Relaxed crystal structures

ErGaS3 (Ama2), relaxed in optB86b-vdW:
{"group": "Ama2", "cell": {"a": 3.842, "b": 20.525, "c": 6.283}, "sites": [["Er", "4b", 0.25, 0.1695, 0], ["Ga", "4b", 0.25, 0.3829, 0.0633], ["S", "4b", 0.25, 0.0703, 0.7109], ["S", "4b", 0.25, 0.2803, 0.2351], ["S", "4b", 0.25, 0.3923, 0.7069]]}

GaSiS (R-3m), relaxed in optB86b-vdW:
{"group": "R-3m", "cell": {"a": 3.724, "c": 32.381}, "sites": [["Ga", "6c", 0, 0, 0.2461], ["Si", "6c", 0, 0, 0.3204], ["S", "6c", 0, 0, 0.1189]]}

GaGeS (R-3m), relaxed in optB86b-vdW:
{"group": "R-3m", "cell": {"a": 3.799, "c": 32.51}, "sites": [["Ga", "6c", 0, 0, 0.2441], ["Ge", "6c", 0, 0, 0.3192], ["S", "6c", 0, 0, 0.1196]]}

Ga2TeS (Pnnm), relaxed in optB86b-vdW:
{"group": "Pnnm", "cell": {"a": 6.614, "b": 16.341, "c": 3.877}, "sites": [["Ga", "4g", 0.9436, 0.3238, 0], ["Ga", "4g", 0.9595, 0.1738, 0], ["Te", "4g", 0.2854, 0.4117, 0], ["S", "4g", 0.286, 0.1162, 0]]}

Ga8Te3S5 (R3m), relaxed in optB86b-vdW:
{"group": "R3m", "cell": {"a": 7.597, "c": 24.29}, "sites": [["Te", "9b", 0.5011, 0.4989, 0], ["S", "3a", 0, 0, 0.0159], ["Ga", "9b", 0.1617, 0.8383, 0.0573], ["Ga", "3a", 0, 0, 0.7258], ["Ga", "9b", 0.1662, 0.8338, 0.1584], ["Ga", "3a", 0, 0, 0.8262], ["S", "3a", 0, 0, 0.2006], ["S", "9b", 0.4996, 0.5004, 0.2003]]}

Ga4Te3S (R3m), relaxed in optB86b-vdW:
{"group": "R3m", "cell": {"a": 7.967, "c": 24.897}, "sites": [["Te", "9b", 0.4983, 0.5017, 0], ["S", "3a", 0, 0, 0.0111], ["Ga", "9b", 0.1573, 0.8427, 0.0526], ["Ga", "3a", 0, 0, 0.7176], ["Ga", "9b", 0.1575, 0.8425, 0.1513], ["Ga", "3a", 0, 0, 0.8153], ["S", "3a", 0, 0, 0.1926], ["Te", "9b", 0.5011, 0.4989, 0.2027]]}

Ga3Te2S (Cm), relaxed in optB86b-vdW:
{"group": "Cm", "cell": {"a": 6.813, "b": 11.807, "c": 8.615, "beta": 106.1}, "sites": [["Ga", "2a", 0.7382, 0, 0.149], ["Ga", "2a", 0.6347, 0, 0.8533], ["Ga", "4b", 0.1981, 0.1538, 0.15], ["Ga", "4b", 0.0941, 0.154, 0.8535], ["S", "2a", 0.0918, 0, 0.2841], ["S", "2a", 0.8949, 0, 0.7194], ["Te", "4b", 0.099, 0.3341, 0.3035], ["Te", "4b", 0.8868, 0.3341, 0.6999]]}

Ga3Te2S (Cmcm), relaxed in optB86b-vdW:
{"group": "Cmcm", "cell": {"a": 11.797, "b": 6.807, "c": 16.661}, "sites": [["Ga", "8f", 0, 0.8685, 0.1765], ["Ga", "16h", 0.1538, 0.3284, 0.1764], ["S", "8f", 0, 0.1751, 0.1096], ["Te", "16h", 0.3339, 0.1753, 0.0999]]}

Ga3Te2S (C2/m), relaxed in optB86b-vdW:
{"group": "C2/m", "cell": {"a": 16.976, "b": 3.976, "c": 10.409, "beta": 107.71}, "sites": [["Ga", "4i", 0.0681, 0, 0.083], ["Ga", "4i", 0.7556, 0, 0.3048], ["Ga", "4i", 0.6397, 0, 0.3991], ["S", "4i", 0.0592, 0, 0.305], ["Te", "4i", 0.6647, 0, 0.0444], ["Te", "4i", 0.3651, 0, 0.3465]]}

Ga3Te2S (C2/m), relaxed in optB86b-vdW:
{"group": "C2/m", "cell": {"a": 6.821, "b": 11.829, "c": 8.612, "beta": 104.28}, "sites": [["Ga", "4i", 0.03, 0, 0.1457], ["Ga", "8j", 0.554, 0.157, 0.1464], ["S", "4i", 0.7521, 0, 0.2658], ["Te", "8j", 0.7607, 0.3331, 0.3048]]}
